Relaxed surfaces of Mn2Co3Ge (R-3m)

Miller indices refer to the conventional cell with roughly a = 4.8 Å, c = 11.5 Å. A slab's termination, or an adsorbate's site, needn't be the most stable one. Unless it was free, the lattice is the bulk crystal's, which may come from another functional.

A (0001) slab (18 Co, 6 Ge and 12 Mn atoms, net moment 80.2 μB), relaxed in r2SCAN with the first 18 atoms held:
36
Lattice="4.7574 0 0 0 8.2401 0 0 0 26.0899" pbc="T T F"
Co 1.189 0.687 11.077
Co 3.568 0.687 11.077
Co 2.379 2.747 11.077
Co 1.189 4.807 11.077
Co 3.568 4.807 11.077
Co 0 6.867 11.077
Mn 0 2.747 12.48
Mn 2.379 6.867 12.48
Ge 0 0 13.045
Ge 2.379 4.12 13.045
Mn 2.379 1.373 13.61
Mn 0 5.493 13.61
Co 0 1.373 15.013
Co 1.189 3.433 15.013
Co 3.568 3.433 15.013
Co 2.379 5.493 15.013
Co 1.189 7.553 15.013
Co 3.568 7.553 15.013
Ge 1.154 2.074 7.184
Co 3.583 2.012 7.341
Co 2.444 8.048 7.486
Mn 0.052 0.026 8.694
Mn 2.401 4.017 8.716
Ge 4.752 5.537 8.898
Co 2.403 1.322 9.153
Mn 4.751 2.721 9.689
Mn 2.397 6.846 9.726
Mn 2.397 1.394 16.364
Mn 4.751 5.519 16.4
Co 2.403 6.918 16.937
Ge 4.752 2.703 17.192
Mn 2.401 4.223 17.374
Mn 0.052 8.214 17.395
Co 2.444 0.192 18.603
Co 3.583 6.228 18.749
Ge 1.154 6.166 18.906

A (0001) slab (9 Co, 3 Ge and 6 Mn atoms, net moment 39.2 μB), relaxed in r2SCAN with the first 8 atoms held:
18
Lattice="4.7574 0 0 -2.3787 4.12 0 0 0 25.5254" pbc="T T F"
Mn 2.379 1.373 10.512
Ge 0 2.747 11.077
Mn 0 0 11.641
Co 2.379 0 13.045
Co -1.189 2.06 13.045
Co 1.189 2.06 13.045
Mn 0 0 14.449
Ge 2.379 1.373 15.013
Ge 0 0 7.106
Mn 2.379 1.373 7.768
Co 0 1.371 9.098
Co -1.191 3.434 9.098
Co 1.191 3.434 9.098
Mn 0 2.747 15.557
Co 1.168 0.674 16.967
Co 3.589 0.674 16.967
Co 2.379 2.771 16.967
Mn 0 2.747 18.191

A (01-15) slab (36 Co, 12 Ge and 24 Mn atoms, net moment 157 μB), relaxed in r2SCAN:
72
Lattice="4.7574 0 0 0 15.8302 0 0 0 26.5748" pbc="T T F"
Co 2.379 2.872 7.352
Ge 2.379 5.168 7.953
Ge 0 12.832 8.041
Mn 0 6.676 8.067
Mn 2.379 14.503 8.051
Co 1.217 1.144 8.247
Co 3.541 1.144 8.247
Co 1.124 9.15 8.253
Co 3.633 9.15 8.253
Mn 0 3.616 8.458
Mn 2.379 11.539 8.511
Co 2.379 7.302 9.121
Co 0 15.136 9.137
Mn 2.379 3.008 9.986
Mn 0 10.919 10.059
Co 1.199 5.488 10.164
Co 3.558 5.488 10.164
Ge 2.379 9.44 10.222
Co 1.185 13.37 10.194
Co 3.572 13.37 10.194
Ge 0 1.475 10.253
Mn 2.379 0.042 10.416
Mn 0 8.009 10.402
Co 0 3.705 11.217
Co 2.379 11.616 11.285
Mn 2.379 7.34 12.045
Mn 0 15.258 12.078
Ge 0 5.877 12.227
Ge 2.379 13.817 12.238
Co 1.184 1.935 12.283
Co 3.573 1.935 12.283
Co 1.198 9.828 12.285
Co 3.56 9.828 12.285
Mn 2.379 4.397 12.436
Mn 0 12.318 12.462
Co 2.379 0.142 13.302
Co 0 8.031 13.273
Mn 0 3.777 14.139
Mn 2.379 11.685 14.113
Ge 2.379 2.296 14.348
Co 1.195 6.238 14.291
Co 3.563 6.238 14.291
Ge 0 10.187 14.336
Co 1.181 14.176 14.29
Co 3.577 14.176 14.29
Mn 0 0.833 14.53
Mn 2.379 8.746 14.497
Co 0 12.388 15.29
Co 2.379 4.468 15.358
Mn 2.379 0.164 16.173
Mn 0 8.131 16.159
Ge 2.379 6.698 16.322
Co 1.18 2.685 16.411
Co 3.578 2.685 16.411
Co 1.193 10.633 16.381
Co 3.564 10.633 16.381
Ge 0 14.564 16.353
Mn 2.379 13.085 16.516
Mn 0 5.165 16.589
Co 2.379 8.867 17.438
Co 0 0.872 17.454
Mn 2.379 4.557 18.116
Mn 0 12.464 18.064
Co 1.162 7.029 18.328
Co 3.595 7.029 18.328
Co 1.254 14.853 18.322
Co 3.503 14.853 18.322
Mn 2.379 1.497 18.508
Mn 0 9.5 18.524
Ge 2.379 11.171 18.534
Ge 0 3.005 18.622
Co 0 5.301 19.222

A (10-17) slab (42 Co, 14 Ge and 28 Mn atoms, net moment 181.9 μB), relaxed in r2SCAN:
84
Lattice="4.7574 0 0 0 20.7764 0 0 0 25.2091" pbc="T T F"
Ge 4.504 20.608 7.188
Ge 1.208 5.289 7.352
Ge 3.629 15.65 7.388
Co 2.438 3.446 8.03
Mn 2.133 7.657 8.004
Co 4.645 13.645 8.008
Mn 4.507 18.054 7.989
Mn 4.54 9.332 8.344
Mn 2.145 19.722 8.298
Co 1.021 1.345 8.667
Co 3.41 1.366 8.683
Co 4.468 6.513 8.652
Co 2.108 16.916 8.663
Co 1.056 11.704 8.776
Co 3.385 11.741 8.768
Mn 4.691 3.812 9.204
Mn 2.251 14.181 9.215
Co 2.214 9.848 9.461
Co 4.602 20.263 9.577
Mn 2.283 5.477 9.776
Mn 4.626 15.9 9.816
Ge 2.274 2.757 10.226
Co 1.032 7.942 10.293
Co 3.423 7.92 10.273
Ge 4.64 13.165 10.252
Co 1.058 18.311 10.275
Co 3.413 18.345 10.319
Mn 2.28 0.015 10.845
Mn 4.631 10.429 10.813
Co 4.655 6.025 10.954
Co 2.265 16.42 10.986
Mn 4.657 1.702 11.291
Mn 2.259 12.093 11.284
Co 1.086 4.127 11.81
Co 3.464 4.123 11.83
Ge 2.262 9.32 11.842
Co 1.068 14.521 11.845
Co 3.448 14.525 11.839
Ge 4.67 19.686 11.896
Mn 2.289 6.596 12.354
Mn 4.658 16.986 12.39
Co 2.276 2.238 12.605
Co 4.632 12.626 12.605
Mn 4.658 8.266 12.819
Mn 2.289 18.656 12.855
Ge 4.67 5.566 13.313
Co 1.086 0.349 13.399
Co 3.464 0.353 13.379
Co 1.068 10.731 13.364
Co 3.448 10.726 13.37
Ge 2.262 15.931 13.367
Mn 4.657 2.773 13.918
Mn 2.259 13.159 13.925
Co 2.265 8.832 14.223
Co 4.655 19.226 14.255
Mn 2.28 4.461 14.364
Mn 4.631 14.823 14.396
Co 1.058 6.94 14.934
Co 3.413 6.907 14.89
Co 1.032 17.31 14.916
Co 3.423 17.332 14.936
Ge 2.274 1.719 14.983
Ge 4.64 12.087 14.957
Mn 4.626 9.352 15.393
Mn 2.283 19.774 15.433
Co 4.602 4.988 15.632
Co 2.214 15.403 15.748
Mn 4.691 0.663 16.005
Mn 2.251 11.071 15.994
Co 1.056 13.547 16.433
Co 3.385 13.511 16.441
Co 1.021 3.131 16.542
Co 3.41 3.11 16.526
Co 2.108 8.336 16.546
Co 4.468 18.739 16.558
Mn 2.145 5.529 16.911
Mn 4.54 15.919 16.865
Co 2.438 1.029 17.179
Mn 4.507 7.198 17.22
Co 4.645 11.607 17.201
Mn 2.133 17.595 17.205
Ge 3.629 9.602 17.821
Ge 1.208 19.962 17.857
Ge 4.504 4.644 18.021

A (02-21) slab (36 Co, 12 Ge and 24 Mn atoms, net moment 156.2 μB), relaxed in r2SCAN:
72
Lattice="8.3386 0 0 2.7142 9.1195 0 0 0 26.4562" pbc="T T F"
Ge 10.982 9.1 7.241
Mn 5.554 3.266 8.069
Co 8.718 4.8 8.113
Mn 6.887 7.926 8.087
Co 6.279 0.605 8.164
Co 1.958 0.579 8.321
Co 2.453 3.071 8.325
Co 3.203 5.171 8.326
Co 4.093 7.511 8.29
Mn 8.264 2.346 8.511
Mn 9.722 7.106 8.511
Ge 4.12 1.313 8.95
Ge 5.559 5.746 8.962
Co 7.029 4.154 10.006
Co 7.677 6.348 10.008
Co 6.231 1.858 10.144
Co 8.27 8.702 10.134
Mn 2.801 9.086 10.054
Mn 1.476 4.532 10.162
Co 2.102 1.828 10.266
Co 3.497 6.431 10.255
Mn 4.079 3.747 10.444
Mn 5.438 8.299 10.489
Ge 8.327 2.497 11.246
Ge 9.68 7.03 11.239
Mn 4.247 1.218 11.928
Mn 5.619 5.767 11.908
Co 6.233 3.133 12.121
Co 7.577 7.643 12.126
Co 1.386 0.823 12.29
Co 2.084 3.091 12.295
Co 2.768 5.396 12.296
Co 3.419 7.669 12.289
Mn 6.877 0.435 12.435
Mn 8.24 4.99 12.441
Ge 4.175 3.728 13.225
Ge 5.521 8.278 13.231
Mn 8.443 2.451 14.022
Mn 9.794 7.015 14.016
Co 5.596 2.062 14.166
Co 6.277 4.336 14.167
Co 6.927 6.609 14.161
Co 7.611 8.914 14.161
Co 2.118 4.362 14.33
Co 3.463 8.872 14.336
Mn 2.735 1.668 14.528
Mn 4.077 6.238 14.548
Ge 6.993 0.389 15.21
Ge 8.354 4.975 15.217
Mn 4.258 3.706 15.967
Mn 5.617 8.258 16.012
Co 4.879 1.058 16.19
Co 6.199 5.574 16.201
Co 0.75 1.027 16.312
Co 1.425 3.304 16.323
Mn 8.22 7.473 16.294
Mn 6.894 2.919 16.402
Co 2.019 5.658 16.448
Co 2.667 7.851 16.45
Ge 2.861 1.573 17.507
Ge 4.137 6.259 17.494
Mn 7.056 0.54 17.945
Mn 8.313 4.899 17.945
Co 5.024 2.307 18.136
Co 6.493 6.835 18.131
Co 7.243 8.934 18.131
Co 5.602 4.495 18.167
Co 0.702 2.281 18.292
Co 9.316 7.205 18.343
Mn 2.809 4.079 18.369
Mn 4.142 8.739 18.387
Ge 7.052 2.905 19.215

A (11-23) slab (36 Co, 12 Ge and 24 Mn atoms, net moment 156.9 μB), relaxed in r2SCAN:
72
Lattice="4.8002 0 0 -0.0851 15.7912 0 0 0 26.4954" pbc="T T F"
Co 3.59 1.729 7.336
Ge 2.295 3.667 7.951
Mn 3.602 6.135 8.045
Mn 1.151 13.948 8.025
Ge -0.027 11.374 8.055
Co 3.533 15.489 8.217
Co 4.68 3.596 8.257
Co 1.147 7.83 8.262
Co 2.304 11.395 8.261
Mn 1.117 1.126 8.462
Mn 3.521 9.044 8.597
Co 1.135 5.44 9.102
Co 3.523 13.261 9.119
Mn 3.561 1.811 9.884
Mn 1.161 9.724 9.966
Co 2.323 7.215 10.139
Co 1.129 3.27 10.167
Ge 4.739 7.207 10.211
Co 3.497 11.143 10.198
Ge 2.3 15.065 10.202
Co 4.69 15.055 10.206
Mn 3.463 4.673 10.45
Mn 1.022 12.55 10.496
Co 1.135 1.087 11.202
Co 3.495 8.977 11.275
Mn 1.172 5.382 11.912
Mn 3.528 13.278 11.956
Co 2.311 2.892 12.2
Ge 4.715 2.884 12.221
Co 3.493 6.831 12.214
Co 4.675 10.795 12.236
Co 1.063 14.731 12.237
Ge 2.282 10.796 12.26
Mn 3.463 0.399 12.521
Mn 1.024 8.296 12.519
Co 3.494 4.685 13.224
Co 1.051 12.59 13.271
Mn 1.167 1.086 13.975
Mn 3.52 8.98 13.976
Ge 2.263 6.479 14.236
Co 3.482 2.545 14.259
Co 4.67 6.481 14.259
Co 1.052 10.445 14.282
Co 2.234 14.383 14.296
Ge 4.63 14.391 14.274
Mn 1.016 3.998 14.54
Mn 3.373 11.893 14.583
Co 1.049 8.298 15.221
Co 3.495 0.397 15.293
Mn 3.523 4.725 15.999
Mn 1.081 12.602 16.045
Ge 2.245 2.21 16.293
Co 4.655 2.22 16.29
Co 1.048 6.133 16.297
Ge 4.606 10.068 16.285
Co 3.416 14.005 16.328
Co 2.222 10.06 16.357
Mn 3.384 7.551 16.529
Mn 0.984 15.465 16.611
Co 1.022 4.015 17.376
Co 3.409 11.835 17.393
Mn 1.024 8.231 17.898
Mn 3.513 0.358 18.033
Co 2.241 5.88 18.235
Co 3.398 9.445 18.233
Co 4.665 13.679 18.238
Co 1.012 1.786 18.279
Ge 4.572 5.901 18.441
Mn 3.393 3.327 18.47
Mn 0.943 11.141 18.45
Ge 2.249 13.608 18.544
Co 0.955 15.546 19.16
